Relaxed structures from a DFT study of interstitial H near the interface of Si2N2O on Si(001)

They can include metastable forms and reference structures, such as a clean host or a free molecule. Learned potentials proposed many of the starting structures, and made any amorphous part.

A periodic cell (H9N50O25Si161, charge +1), relaxed in HSE06:
245
Lattice="11.5491 0 0 0 11.5491 0 -0.0578 0.2343 28.0609" pbc="T T T"
O 7.326 7.5 0.096
N 11.341 0.209 0.166
N 3.538 3.348 0.381
Si 9.501 3.912 0.742
Si 6.548 11.497 0.682
Si 1.392 0.293 0.916
Si 1.344 7.723 0.894
Si 5.869 7.651 0.864
Si 9.708 0.093 0.993
Si 5.146 3.718 0.968
Si 10.465 7.799 1.008
Si 2.102 4.005 1.173
Si 1.899 9.765 2.036
Si 5.833 1.812 2.13
Si 9.622 5.867 2.101
Si 5.959 9.656 2.103
Si 5.591 5.735 2.204
Si 9.542 2.057 2.257
Si 9.759 9.672 2.264
Si 1.676 2.057 2.424
Si 1.916 5.972 2.38
Si 3.897 9.753 3.381
Si 3.819 1.915 3.494
Si 7.646 5.817 3.463
Si 7.643 1.99 3.607
Si 11.471 5.767 3.614
Si 7.785 9.618 3.575
Si 0.098 9.735 3.62
Si 3.826 5.928 3.702
Si 11.366 2.04 3.756
Si 3.835 3.879 4.876
Si 7.676 3.939 4.907
Si 7.686 7.707 4.922
Si 11.535 7.76 4.926
Si 3.866 7.898 4.922
Si 3.827 11.588 4.889
Si 7.705 11.578 4.917
Si 11.52 0.067 5.015
Si 11.48 3.943 5.064
Si 1.929 0.071 6.302
Si 5.76 0.059 6.256
Si 1.933 3.893 6.279
Si 5.746 3.935 6.255
Si 9.543 3.935 6.348
Si 9.606 7.748 6.305
Si 1.925 7.785 6.279
Si 5.77 7.8 6.305
Si 9.585 11.591 6.338
Si 5.762 2.006 7.611
Si 1.943 5.826 7.617
Si 5.737 5.84 7.641
Si 1.925 1.995 7.657
Si 9.584 1.991 7.669
Si 9.589 5.84 7.697
Si 1.901 9.698 7.66
Si 5.764 9.723 7.665
Si 9.581 9.674 7.69
Si -0.018 2 8.999
Si 3.85 2.022 8.996
Si 7.658 2.004 9.015
Si 0.014 5.8 8.985
Si 3.825 5.817 9.018
Si 7.651 5.832 9.031
Si -0.017 9.691 9.024
Si 3.832 9.716 9.021
Si 7.66 9.721 9.055
Si 0.008 7.722 10.323
Si 3.827 7.756 10.332
Si -0.016 0.094 10.365
Si 3.839 0.126 10.367
Si 7.661 0.118 10.408
Si -0.003 3.898 10.399
Si 3.819 3.904 10.418
Si 7.663 3.9 10.414
Si 7.646 7.765 10.359
Si 9.616 7.728 11.634
Si 9.616 0.106 11.726
Si 1.915 0.165 11.721
Si 5.722 7.728 11.707
Si 1.919 7.758 11.693
Si 5.729 0.13 11.772
Si 1.896 3.898 11.816
Si 5.735 3.881 11.791
Si 9.614 3.893 11.763
Si 1.908 9.743 12.95
Si 9.628 9.655 12.944
Si 5.697 9.679 12.984
Si 5.747 5.819 13.11
Si 1.923 5.872 13.113
Si 9.576 5.86 13.056
Si 9.659 1.981 13.177
Si 1.89 1.995 13.259
Si 5.721 2.01 13.253
Si 7.67 9.546 14.199
Si 3.775 9.699 14.334
Si 0.003 9.828 14.274
Si 11.494 5.995 14.387
Si 7.734 1.942 14.523
Si 3.853 5.803 14.504
Si 7.676 5.781 14.462
Si -0.031 2.038 14.689
Si 3.789 1.984 14.704
Si 7.66 11.369 15.588
Si 3.776 7.807 15.714
Si 7.599 7.754 15.723
Si -0.02 8.002 15.664
Si -0.001 4.19 15.843
Si 7.817 3.894 15.894
Si 3.797 11.438 15.905
Si 11.44 11.491 15.939
Si 3.809 4.003 16.074
Si 9.553 8.231 16.9
Si 5.847 10.685 16.887
Si 1.855 7.87 17.078
Si 5.653 8.173 17.05
Si 5.896 3.664 17.22
Si 9.366 11.12 17.161
Si 9.73 4.428 17.306
Si 1.802 4.643 17.314
Si 1.831 11.096 17.256
O 9.29 1 18.01
N 1.697 6.305 18.019
N 1.905 9.444 17.989
N 9.102 9.594 18.047
N 6.082 2.189 18.258
H 10.047 3.362 18.278
Si 9.768 6.59 18.447
O 5.327 7.256 18.417
O 1.502 3.495 18.473
N 1.942 0.648 18.607
N 6.304 4.681 18.622
Si 6.153 0.492 18.716
N 8.265 7.162 19.088
Si 1.732 2.199 19.401
Si 5.506 5.972 19.41
Si 8.842 1.453 19.485
Si 6.636 3.253 19.501
Si 8.302 8.856 19.466
N 11.028 7.047 19.626
N 4.857 11.211 19.598
Si 3.319 0.342 19.71
Si 1.123 6.56 19.662
Si 1.665 9.456 19.692
N 7.488 0.478 19.876
H 7.914 6.681 19.909
O 6.82 9.392 19.941
N 3.367 2.05 19.97
N 8.238 3.011 19.965
N 4.117 5.13 20
O 0.095 9.655 20.062
N 2.113 7.909 20.342
O 10.106 1.163 20.457
N 2.534 10.629 20.627
Si 4.119 3.414 20.656
Si 10.849 8.389 20.709
Si 5.512 10.02 20.745
O 5.707 3.111 20.844
N 1.355 5.312 20.758
O 6.265 6.48 20.818
N 0.799 2.483 20.914
N 9.236 8.799 20.931
Si 3.004 5.477 21.236
N 4.726 8.603 21.445
Si 7.48 0.341 21.589
Si 10.837 2.073 21.581
Si 8.422 3.259 21.675
Si 1.346 3.894 21.737
O 10.033 3.494 21.788
Si 3.074 8.139 21.807
N 3.06 3.88 21.882
N 6.006 11.153 21.99
H 7.685 4.432 22.124
Si 5.912 7.457 22.089
O -0.047 8.129 22.181
Si 2.418 10.78 22.298
N 8.693 10.978 22.347
N 8.027 1.769 22.491
N 3.067 6.585 22.512
Si 8.684 9.293 22.464
N 7.172 8.473 22.735
O 3.59 11.725 22.797
O 1.083 11.454 22.861
N 2.559 9.254 23.001
Si 5.125 0.337 23.231
N 10.741 1.432 23.214
Si 9.126 0.719 23.402
N 5.134 2.047 23.415
H 5.996 2.571 23.4
N 0.784 4.257 23.366
N 5.399 6.385 23.454
H 6.784 8.82 23.611
Si 11.082 8.047 23.737
Si 0.796 1.122 23.878
O 7.956 6.053 23.884
N 9.737 9.119 23.898
N 2.15 2.196 24.014
Si 3.8 5.995 23.972
N 10.521 6.482 23.997
Si 3.831 2.621 24.324
Si 11.276 5.047 24.351
N 3.49 4.344 24.485
Si 6.531 5.982 24.617
Si 1.867 3.817 24.668
Si 2.135 9.331 24.653
N 0.863 8.137 24.839
N 5.429 11.362 24.822
Si 9.195 5.928 24.867
N 8.542 11.573 24.916
N 9.867 4.335 25.033
H 1.606 10.628 24.953
H 5.24 10.419 25.129
O 6.55 4.493 25.259
Si 9.212 10.029 25.261
N 3.241 6.817 25.383
O 0.557 0.783 25.48
N 0.87 5.325 25.733
Si 1.551 6.911 25.823
O 6.435 7.14 25.763
O 3.361 9.326 25.785
N 4.146 2.081 25.987
Si 5.447 0.983 26.062
N 6.883 1.968 26.143
O 8.103 9.185 26.106
H 1.102 2.227 26.219
O 10.443 10.465 26.247
O 8.896 6.665 26.278
Si 8.261 0.977 26.381
N 9.8 1.732 26.353
N 1.625 3.094 26.396
Si 9.748 3.423 26.462
Si 10.954 0.442 26.554
Si 6.884 3.63 26.614
Si 7.693 7.714 26.61
Si 3.518 7.955 26.658
Si 3.061 2.397 27.242
Si 0.806 4.395 27.3
N 8.379 3.883 27.385
N 1.958 7.571 27.374
O 5.463 11.685 27.462
O 5.803 4.227 27.611
N 10.793 4.003 27.686
O 4.677 8.037 27.741
H 10.001 8.172 27.659
O 2.441 0.999 27.827
N 8.15 0.286 28.011

A periodic cell (H9N50O25Si161, charge -1), relaxed in HSE06:
245
Lattice="11.5491 0 0 0 11.5491 0 -0.0578 0.2343 28.0609" pbc="T T T"
O 7.319 7.499 0.088
N 11.362 0.201 0.175
N 3.576 3.299 0.496
Si 9.541 3.884 0.71
Si 6.57 11.494 0.669
Si 1.418 0.315 0.902
Si 5.863 7.633 0.851
Si 1.368 7.73 0.899
Si 9.733 0.088 0.981
Si 5.17 3.698 0.995
Si 10.486 7.784 1.013
Si 2.116 4.006 1.181
Si 1.904 9.779 2.039
Si 5.865 1.793 2.147
Si 9.652 5.84 2.091
Si 5.964 9.648 2.088
Si 5.62 5.726 2.212
Si 9.569 2.047 2.257
Si 9.772 9.665 2.254
Si 1.698 2.065 2.431
Si 1.947 5.971 2.384
Si 3.907 9.75 3.379
Si 3.836 1.898 3.493
Si 7.676 5.81 3.458
Si 7.675 1.971 3.612
Si 11.497 5.764 3.61
Si 7.794 9.608 3.562
Si 0.107 9.73 3.62
Si 3.85 5.927 3.706
Si 11.388 2.024 3.758
Si 3.855 3.87 4.868
Si 7.695 3.929 4.903
Si 7.706 7.7 4.917
Si 0 7.754 4.924
Si 3.888 7.896 4.924
Si 3.848 11.582 4.894
Si 7.724 11.562 4.919
Si 11.532 0.057 5.02
Si 11.498 3.935 5.057
Si 5.763 3.93 6.25
Si 1.945 0.062 6.302
Si 1.951 3.887 6.273
Si 9.563 3.932 6.344
Si 9.623 7.747 6.305
Si 1.943 7.781 6.276
Si 5.79 7.799 6.304
Si 5.778 11.6 6.259
Si 9.6 11.58 6.343
Si 5.777 2.003 7.608
Si 1.957 5.821 7.612
Si 5.752 5.836 7.637
Si 1.939 1.991 7.653
Si 9.597 1.988 7.667
Si 9.603 5.836 7.695
Si 1.916 9.692 7.661
Si 5.783 9.719 7.669
Si 9.596 9.668 7.696
Si -0.003 1.998 8.996
Si 3.863 2.02 8.993
Si 7.672 2.004 9.012
Si 0.029 5.798 8.983
Si 3.84 5.815 9.015
Si 7.664 5.831 9.029
Si 0 9.687 9.027
Si 3.847 9.712 9.022
Si 7.675 9.719 9.06
Si 0.021 7.719 10.324
Si 3.84 7.753 10.332
Si -0.002 0.093 10.364
Si 3.851 0.125 10.365
Si 7.674 0.12 10.407
Si 0.009 3.897 10.398
Si 3.831 3.902 10.416
Si 7.674 3.9 10.413
Si 7.657 7.763 10.359
Si 9.627 7.729 11.633
Si 9.627 0.109 11.723
Si 1.927 0.167 11.722
Si 5.734 7.73 11.707
Si 1.932 7.759 11.695
Si 5.741 0.133 11.77
Si 1.907 3.899 11.816
Si 5.746 3.883 11.792
Si 9.625 3.894 11.761
Si 9.635 9.659 12.94
Si 1.917 9.745 12.951
Si 5.707 9.683 12.982
Si 5.756 5.822 13.11
Si 1.933 5.874 13.115
Si 9.585 5.862 13.054
Si 9.668 1.983 13.174
Si 1.901 1.997 13.262
Si 5.731 2.012 13.254
Si 7.679 9.552 14.2
Si 3.786 9.707 14.333
Si 0.007 9.837 14.271
Si 11.5 6.001 14.384
Si 7.745 1.942 14.523
Si 3.863 5.81 14.507
Si 7.685 5.783 14.462
Si -0.025 2.044 14.688
Si 3.8 1.989 14.708
Si 7.664 11.371 15.594
Si 3.784 7.818 15.713
Si 7.605 7.759 15.721
Si -0.022 8.011 15.657
Si 0.007 4.198 15.84
Si 7.826 3.895 15.892
Si 3.801 11.442 15.909
Si 11.44 11.498 15.938
Si 3.821 4.011 16.078
Si 9.555 8.234 16.906
Si 5.851 10.69 16.896
Si 1.855 7.885 17.066
Si 5.662 8.177 17.052
Si 5.91 3.665 17.227
Si 9.366 11.121 17.172
Si 9.736 4.433 17.303
Si 1.81 4.653 17.31
Si 1.827 11.111 17.26
O 9.292 0.997 18.016
N 1.693 6.323 17.984
N 1.891 9.456 17.975
N 9.103 9.593 18.047
N 6.095 2.188 18.25
H 10.051 3.358 18.263
O 1.511 3.483 18.434
O 5.347 7.249 18.404
Si 9.773 6.593 18.453
N 1.93 0.656 18.602
N 6.34 4.684 18.613
Si 6.153 0.492 18.732
N 8.264 7.162 19.079
Si 1.731 2.213 19.411
Si 5.526 5.967 19.411
Si 8.852 1.445 19.503
Si 6.655 3.251 19.499
Si 8.299 8.854 19.481
Si 1.131 6.571 19.642
N 11.028 7.047 19.616
N 4.851 11.204 19.592
Si 3.311 0.339 19.712
Si 1.646 9.465 19.686
N 7.49 0.475 19.879
N 3.379 2.047 19.941
H 7.914 6.682 19.902
O 6.816 9.4 19.921
N 8.251 3.005 19.965
N 4.139 5.119 19.959
O 0.072 9.646 20.047
N 2.106 7.92 20.311
O 10.124 1.159 20.455
Si 4.129 3.405 20.644
N 2.512 10.634 20.613
N 1.39 5.296 20.666
Si 10.844 8.379 20.724
O 5.719 3.102 20.828
O 6.27 6.479 20.821
Si 5.509 10.013 20.755
N 0.802 2.509 20.901
N 9.225 8.778 20.942
Si 3.018 5.467 21.194
N 4.718 8.591 21.423
Si 7.475 0.33 21.6
Si 10.856 2.074 21.589
Si 8.426 3.247 21.688
Si 1.348 3.936 21.749
O 10.031 3.483 21.782
N 3.071 3.88 21.84
Si 3.067 8.125 21.788
N 5.992 11.161 21.986
H 7.684 4.421 22.128
Si 5.88 7.436 22.11
O 11.497 8.125 22.185
Si 2.391 10.769 22.295
N 8.687 10.96 22.344
N 8.025 1.755 22.486
N 3.067 6.573 22.466
Si 8.672 9.275 22.485
N 7.13 8.495 22.721
O 1.049 11.426 22.845
O 3.58 11.709 22.755
N 2.557 9.235 22.973
Si 5.098 0.358 23.226
N 10.734 1.414 23.204
N 0.836 4.405 23.285
Si 9.131 0.706 23.4
N 5.083 2.064 23.402
H 5.947 2.584 23.441
N 5.346 6.364 23.463
H 6.717 8.898 23.56
Si 11.074 7.991 23.75
Si 0.78 1.085 23.906
O 7.905 6.118 23.869
N 9.723 9.088 23.911
N 2.125 2.132 23.988
Si 3.719 5.928 23.971
N 10.526 6.426 23.985
Si 3.774 2.643 24.338
Si 11.258 4.921 24.409
N 3.376 4.314 24.451
Si 6.494 5.991 24.623
Si 2.157 9.309 24.635
Si 1.679 3.651 24.74
Si 9.17 5.944 24.826
N 0.852 8.163 24.84
N 5.423 11.373 24.808
H 1.715 10.639 24.922
N 8.541 11.563 24.905
N 9.722 4.337 25.001
H 0.141 3.269 25.056
H 5.232 10.43 25.114
O 6.551 4.512 25.284
Si 9.21 10.02 25.274
N 3.181 6.788 25.379
O 0.564 0.655 25.458
O 3.412 9.288 25.744
N 0.695 5.432 25.845
Si 1.486 6.915 25.848
O 6.388 7.155 25.767
N 4.158 2.085 25.99
Si 5.448 0.997 26.053
N 6.899 1.966 26.135
O 8.069 9.199 26.104
O 8.867 6.686 26.25
N 9.816 1.719 26.345
O 10.398 10.467 26.302
Si 8.281 0.977 26.37
Si 9.787 3.42 26.429
N 1.804 3.238 26.48
Si 10.983 0.449 26.552
Si 6.909 3.627 26.621
Si 7.667 7.72 26.59
Si 3.51 7.923 26.635
Si 3.045 2.421 27.237
Si 0.853 4.373 27.277
N 8.404 3.85 27.396
N 1.955 7.619 27.379
O 5.493 11.681 27.451
O 5.831 4.202 27.641
N 10.819 3.969 27.681
O 4.657 7.994 27.748
H 10.012 8.142 27.666
O 2.507 0.98 27.867
N 8.167 0.287 28.014

A periodic cell (H17N100O50Si322, charge +1), relaxed in HSE06:
489
Lattice="11.5491 11.5491 0 -11.5491 11.5491 0 -0.0578 0.2343 28.0609" pbc="T T T"
O -4.21 7.473 0.109
O 7.344 7.462 0.086
N -0.218 0.221 0.169
N -0.223 11.784 0.173
N -8.041 14.875 0.369
N 3.512 14.878 0.385
Si -2.042 3.908 0.733
Si -5.011 11.501 0.689
Si 6.548 11.494 0.682
Si -2.04 15.459 0.737
Si 5.883 7.633 0.848
Si -5.671 7.634 0.872
Si 1.362 7.76 0.912
Si -10.165 11.877 0.897
Si 1.388 11.878 0.903
Si -6.448 15.244 0.943
Si 1.358 19.311 0.916
Si -1.073 7.802 1.016
Si -1.842 11.649 1.003
Si 9.708 11.648 0.985
Si 5.111 15.243 0.953
Si -1.077 19.353 1.014
Si 2.083 4.016 1.147
Si 2.087 15.567 1.16
Si -9.653 9.804 2.045
Si 1.895 9.802 2.046
Si -1.926 5.864 2.099
Si -5.588 9.65 2.103
Si 5.964 9.644 2.093
Si -5.733 13.362 2.129
Si 5.821 13.355 2.13
Si -1.927 17.416 2.099
Si 5.58 5.718 2.188
Si 5.584 17.263 2.202
Si -2.015 2.058 2.258
Si -1.79 9.674 2.266
Si -2.014 13.612 2.267
Si -1.791 21.228 2.261
Si 1.676 2.081 2.416
Si 1.92 5.976 2.37
Si 1.677 13.629 2.423
Si 1.92 17.53 2.377
Si -7.652 9.758 3.382
Si 3.901 9.757 3.377
Si -3.907 5.815 3.458
Si -7.743 13.463 3.494
Si 3.811 13.462 3.496
Si -3.912 17.364 3.452
Si -0.073 5.773 3.607
Si -3.765 9.62 3.576
Si 7.784 9.617 3.571
Si 0.095 9.746 3.626
Si -3.919 13.542 3.604
Si 7.635 13.539 3.603
Si -0.075 17.323 3.61
Si 0.094 21.295 3.622
Si -0.184 2.041 3.749
Si 3.824 5.932 3.694
Si 3.824 17.48 3.701
Si -0.182 13.591 3.756
Si -3.876 3.938 4.906
Si -3.867 7.706 4.92
Si -0.015 7.763 4.923
Si -7.684 7.9 4.921
Si 3.865 7.899 4.917
Si -7.721 11.592 4.892
Si -3.849 11.582 4.917
Si 3.829 11.59 4.891
Si 7.7 11.579 4.915
Si -7.715 15.431 4.87
Si 3.833 15.429 4.874
Si -3.879 15.491 4.904
Si -3.867 19.254 4.916
Si -0.016 19.315 4.923
Si -0.035 0.074 5.017
Si -0.034 11.623 5.021
Si -0.069 3.945 5.056
Si -0.069 15.496 5.059
Si -2.005 3.937 6.342
Si 1.931 3.894 6.274
Si -5.781 7.804 6.304
Si -1.945 7.751 6.301
Si 1.924 7.786 6.275
Si 5.767 7.803 6.301
Si -9.624 11.62 6.3
Si -5.792 11.611 6.259
Si -1.969 11.595 6.339
Si 1.928 11.619 6.301
Si 5.759 11.61 6.258
Si 9.58 11.595 6.337
Si 1.932 15.443 6.277
Si -5.807 15.487 6.252
Si -2.007 15.487 6.342
Si 5.744 15.486 6.253
Si -1.947 19.3 6.3
Si 1.923 19.335 6.276
Si 1.939 5.827 7.614
Si 5.734 5.843 7.638
Si -5.789 13.559 7.611
Si 5.761 13.558 7.611
Si 1.94 17.377 7.615
Si 5.735 17.391 7.639
Si -1.962 5.842 7.693
Si -9.652 9.699 7.659
Si -5.787 9.725 7.667
Si -1.972 9.676 7.688
Si 1.898 9.698 7.659
Si 5.762 9.724 7.665
Si 9.576 9.676 7.687
Si -9.626 13.546 7.654
Si -1.968 13.545 7.668
Si 1.924 13.545 7.655
Si 9.582 13.544 7.667
Si -1.963 17.392 7.692
Si -0.019 2.001 8.996
Si -3.9 5.834 9.028
Si 0.01 5.8 8.982
Si 3.823 5.819 9.014
Si -7.721 9.717 9.02
Si -0.02 9.691 9.021
Si 3.829 9.716 9.019
Si -7.702 13.573 8.994
Si -3.893 13.556 9.014
Si -0.019 13.55 8.996
Si 3.848 13.573 8.995
Si 7.657 13.555 9.013
Si -3.901 17.384 9.027
Si 0.01 17.35 8.982
Si 3.823 17.369 9.016
Si -0.021 21.24 9.021
Si -3.891 9.722 9.055
Si 7.657 9.722 9.054
Si 0.005 7.722 10.321
Si 3.825 7.756 10.33
Si 0.005 19.272 10.321
Si 3.825 19.307 10.332
Si -0.018 0.094 10.363
Si -0.006 3.899 10.397
Si -3.905 7.765 10.358
Si 7.644 7.766 10.357
Si -0.018 11.643 10.362
Si -7.713 11.676 10.366
Si -3.89 11.668 10.407
Si 3.837 11.676 10.365
Si 7.66 11.668 10.407
Si -0.006 15.448 10.397
Si -7.733 15.454 10.416
Si -3.889 15.453 10.411
Si 3.816 15.455 10.416
Si 7.661 15.451 10.412
Si -1.936 7.727 11.633
Si -1.935 19.279 11.633
Si -5.828 7.731 11.706
Si 5.72 7.729 11.704
Si 1.918 7.758 11.691
Si -9.637 11.714 11.72
Si -1.935 11.655 11.723
Si 1.912 11.714 11.719
Si 9.613 11.655 11.725
Si 1.917 19.309 11.691
Si -1.938 3.892 11.76
Si 1.893 3.898 11.813
Si -5.822 11.679 11.77
Si 5.727 11.678 11.77
Si -5.816 15.433 11.789
Si -1.938 15.443 11.759
Si 1.893 15.449 11.812
Si 5.733 15.433 11.788
Si -9.645 9.743 12.95
Si -1.924 9.655 12.942
Si 1.907 9.742 12.948
Si -1.923 21.205 12.945
Si -5.853 9.681 12.987
Si 5.697 9.678 12.984
Si -1.975 5.859 13.055
Si 1.92 5.872 13.111
Si -5.805 17.369 13.109
Si -1.975 17.411 13.053
Si 1.919 17.422 13.111
Si 5.745 17.369 13.107
Si -1.894 1.981 13.175
Si -1.894 13.532 13.172
Si 5.719 13.561 13.25
Si -9.662 13.545 13.259
Si 1.888 13.545 13.257
Si -5.83 13.561 13.25
Si -3.878 9.547 14.202
Si 7.669 9.545 14.2
Si -7.778 9.698 14.334
Si 3.773 9.696 14.332
Si 0.001 9.824 14.27
Si 0 21.378 14.276
Si -0.057 5.991 14.384
Si -0.059 17.546 14.384
Si -3.876 5.778 14.459
Si 3.85 5.803 14.503
Si -3.817 13.491 14.519
Si 7.73 13.489 14.52
Si -3.876 17.332 14.458
Si 3.85 17.354 14.5
Si -0.035 2.039 14.687
Si -7.76 13.534 14.702
Si 3.788 13.535 14.7
Si -0.035 13.591 14.683
Si -3.888 11.372 15.592
Si 7.658 11.368 15.589
Si -3.95 7.751 15.722
Si 3.775 7.806 15.715
Si -0.023 7.998 15.66
Si -3.949 19.302 15.725
Si 3.772 19.355 15.714
Si -0.024 19.552 15.664
Si 0 4.189 15.844
Si -0.002 15.743 15.842
Si -3.738 3.892 15.892
Si -7.757 11.44 15.904
Si 3.8 11.439 15.9
Si -0.108 11.492 15.929
Si -3.736 15.445 15.888
Si -0.111 23.044 15.941
Si 3.806 4.002 16.076
Si 3.809 15.555 16.073
Si -1.996 8.222 16.9
Si -5.707 10.681 16.881
Si 5.845 10.685 16.891
Si -1.998 19.78 16.905
Si -5.897 8.17 17.048
Si 1.85 7.865 17.075
Si 5.653 8.173 17.051
Si 1.851 19.42 17.078
Si -2.175 11.114 17.156
Si 1.832 11.103 17.243
Si 9.363 11.122 17.161
Si -5.653 15.216 17.217
Si 5.894 15.213 17.224
Si -1.823 4.423 17.303
Si 1.8 4.639 17.319
Si -9.721 11.105 17.259
Si -1.823 15.984 17.303
Si 1.802 16.204 17.308
N 1.687 6.301 18.021
N 1.899 9.449 17.975
N -2.448 9.589 18.043
N 9.096 9.595 18.046
O -2.228 12.541 18.019
O 9.28 12.548 18.011
N 1.688 17.856 18.025
N 1.906 20.996 17.981
H -1.504 3.356 18.272
N -5.455 13.735 18.253
N 6.082 13.739 18.261
H -1.512 14.914 18.275
Si -1.782 6.582 18.449
O -6.222 7.256 18.416
O 5.326 7.252 18.415
O 1.499 3.498 18.482
O 1.499 15.063 18.474
Si -1.782 18.142 18.456
N -9.611 12.206 18.61
N 1.949 12.219 18.586
N -5.239 16.231 18.623
N 6.306 16.232 18.623
Si -5.402 12.035 18.709
Si 6.154 12.042 18.723
N -3.287 7.156 19.084
N -3.288 18.714 19.09
Si 1.73 2.207 19.42
Si 5.503 5.972 19.415
Si 1.752 13.765 19.385
Si 5.506 17.522 19.413
Si -3.249 8.849 19.463
Si 8.3 8.859 19.472
Si -2.704 12.991 19.481
Si 8.844 13 19.492
Si -4.913 14.801 19.496
Si 6.643 14.803 19.503
N -0.529 7.038 19.633
N -6.69 11.213 19.604
N 4.853 11.211 19.601
N -0.529 18.588 19.642
Si 1.116 6.55 19.67
Si 1.651 9.453 19.674
Si -8.234 11.89 19.712
Si 3.317 11.895 19.7
Si 1.117 18.106 19.676
Si 1.66 21 19.684
H -3.639 6.676 19.905
O -4.728 9.391 19.935
O 6.816 9.394 19.939
N -4.053 12.017 19.866
N 7.486 12.03 19.883
H -3.643 18.236 19.911
N 4.113 5.127 19.996
O 0.078 9.649 20.039
N -8.177 13.598 19.969
N 3.373 13.604 19.968
N -3.31 14.545 19.973
N 8.243 14.56 19.965
N 4.112 16.682 19.996
O 0.087 21.197 20.037
N 2.103 7.91 20.329
N 2.11 19.454 20.338
O -1.442 12.696 20.478
O 10.118 12.714 20.451
N -9.017 10.619 20.61
N 2.505 10.641 20.597
Si -0.704 8.386 20.711
Si -6.04 10.01 20.742
Si -7.431 14.962 20.661
Si 4.125 14.968 20.658
Si -0.704 19.945 20.716
N 1.345 5.312 20.778
O -5.285 6.475 20.824
O 6.259 6.48 20.823
Si 5.511 10.019 20.751
O -5.837 14.659 20.839
O 5.711 14.666 20.843
N 1.349 16.866 20.787
N 0.806 2.491 20.934
N -2.32 8.792 20.931
N 0.811 14.059 20.911
N -2.319 20.349 20.936
Si 3.001 5.474 21.237
Si 3.009 17.031 21.241
N -6.82 8.593 21.434
N 4.719 8.602 21.442
Si -0.695 13.659 21.519
Si -0.705 2.064 21.59
Si -4.07 11.868 21.57
Si 7.477 11.891 21.599
Si -3.116 3.259 21.679
Si -3.152 14.795 21.679
O -1.507 3.489 21.785
Si 1.342 3.9 21.785
Si 3.066 8.135 21.793
O -1.533 15.033 21.808
Si 1.362 15.459 21.784
Si 3.076 19.687 21.803
N 3.06 3.882 21.877
N 3.069 15.433 21.882
N -5.525 11.132 21.992
N 6.002 11.149 21.995
H -3.854 4.434 22.121
Si -5.644 7.447 22.101
Si 5.899 7.453 22.102
H -3.883 15.964 22.137
O -0.049 8.168 22.184
O -0.037 19.718 22.184
Si -9.131 10.777 22.283
Si 2.382 10.788 22.265
N -2.836 10.964 22.328
N 8.691 10.977 22.347
N 3.064 6.59 22.506
Si -2.865 9.267 22.473
Si 8.678 9.294 22.476
N -3.524 13.3 22.502
N 8.033 13.319 22.491
N 3.068 18.138 22.514
N -4.378 8.464 22.743
N 7.165 8.469 22.741
O -7.937 11.72 22.734
O -10.469 11.439 22.838
O 1.024 11.499 22.798
O 3.574 11.711 22.762
N -8.969 9.255 22.989
N 2.527 9.262 22.959
N -0.801 1.417 23.211
Si -6.421 11.875 23.227
Si 5.105 11.873 23.233
N -0.797 13.09 23.28
N 0.801 4.263 23.433
Si -2.523 12.206 23.431
Si 9.133 12.265 23.409
N -6.39 13.585 23.389
N 5.166 13.585 23.395
H -5.517 14.087 23.438
H 6.057 14.059 23.375
N 0.794 15.766 23.44
N -6.16 6.396 23.471
N 5.381 6.384 23.462
H -4.741 8.769 23.645
H 6.786 8.804 23.626
Si -0.464 8.057 23.745
H -1.057 13.978 23.731
Si -0.46 19.616 23.743
O -3.601 17.571 23.849
Si 0.809 1.094 23.89
O -3.604 6.044 23.879
N -1.821 9.127 23.911
Si 0.928 12.635 23.942
N -1.017 18.034 23.948
N -1.819 20.671 23.908
Si 3.772 5.979 23.985
N -1.031 6.49 23.96
N -9.358 13.689 23.962
N 2.244 13.696 23.991
Si 3.783 17.55 23.993
Si -7.69 14.16 24.303
Si 3.911 14.194 24.335
N 3.489 4.324 24.444
Si -0.238 5.092 24.426
Si -0.217 16.651 24.427
N 3.5 15.892 24.451
Si -5.023 5.971 24.625
Si 2.167 9.343 24.623
Si -5.021 17.52 24.608
Si 2.174 20.901 24.644
Si 1.883 3.695 24.681
Si 1.905 15.26 24.704
Si -2.348 5.924 24.845
N 0.859 8.207 24.846
N -6.137 11.361 24.822
N 5.388 11.363 24.829
Si -2.345 17.467 24.815
N 0.868 19.746 24.842
H -9.825 10.678 24.937
H 1.735 10.687 24.885
N -3.052 11.548 24.93
N 8.527 11.57 24.912
N -1.674 4.345 25.031
N -1.658 15.872 25.006
H -6.348 10.423 25.132
H 5.175 10.427 25.144
Si -2.34 10.016 25.292
Si 9.215 10.038 25.278
O -4.995 16.033 25.254
O 6.538 16.032 25.261
N 3.202 6.811 25.392
O -10.982 12.267 25.45
N 3.212 18.364 25.404
O 0.573 12.276 25.467
O 6.45 7.133 25.746
O 3.412 9.319 25.728
O -5.112 7.131 25.771
O -8.125 9.318 25.751
N 0.723 17.043 25.849
N 0.693 5.511 25.861
Si 1.509 6.977 25.872
Si 1.519 18.529 25.872
N -7.424 13.631 25.97
N 4.149 13.65 25.992
O -3.45 9.177 26.13
O 8.109 9.18 26.115
Si -6.132 12.534 26.071
Si 5.431 12.534 26.079
N -4.68 13.511 26.138
N 6.875 13.508 26.147
O -2.641 18.204 26.231
N 1.637 3.235 26.343
O -2.645 6.668 26.258
O -1.127 10.501 26.264
N -1.752 13.286 26.288
N 9.8 13.285 26.333
O -1.125 22.039 26.273
Si -3.297 12.537 26.396
Si 8.266 12.529 26.379
N 1.649 14.777 26.355
Si -1.781 3.428 26.462
Si 10.983 12.024 26.545
Si -1.781 14.983 26.463
Si -3.851 7.695 26.62
Si 3.533 7.964 26.642
Si -0.573 12.028 26.558
Si -4.668 15.174 26.614
Si 6.884 15.17 26.62
Si -3.839 19.248 26.597
Si 3.537 19.514 26.659
Si -8.606 13.98 27.154
Si 2.959 13.982 27.173
Si 0.805 4.413 27.263
Si 0.815 15.957 27.272
N -3.168 3.877 27.38
N 1.98 7.67 27.388
N -3.167 15.42 27.376
N 1.978 19.21 27.394
O -6.089 11.678 27.464
O 5.457 11.672 27.467
O -5.749 15.769 27.609
O 5.801 15.768 27.616
N -0.754 3.987 27.705
O -6.846 8.033 27.737
O 4.71 8.04 27.709
H -1.539 8.173 27.666
N -0.753 15.538 27.697
H -1.541 19.708 27.661
O -9.14 12.561 27.797
O 2.414 12.56 27.8
N 8.146 11.84 28.012
N -3.401 11.855 28.019
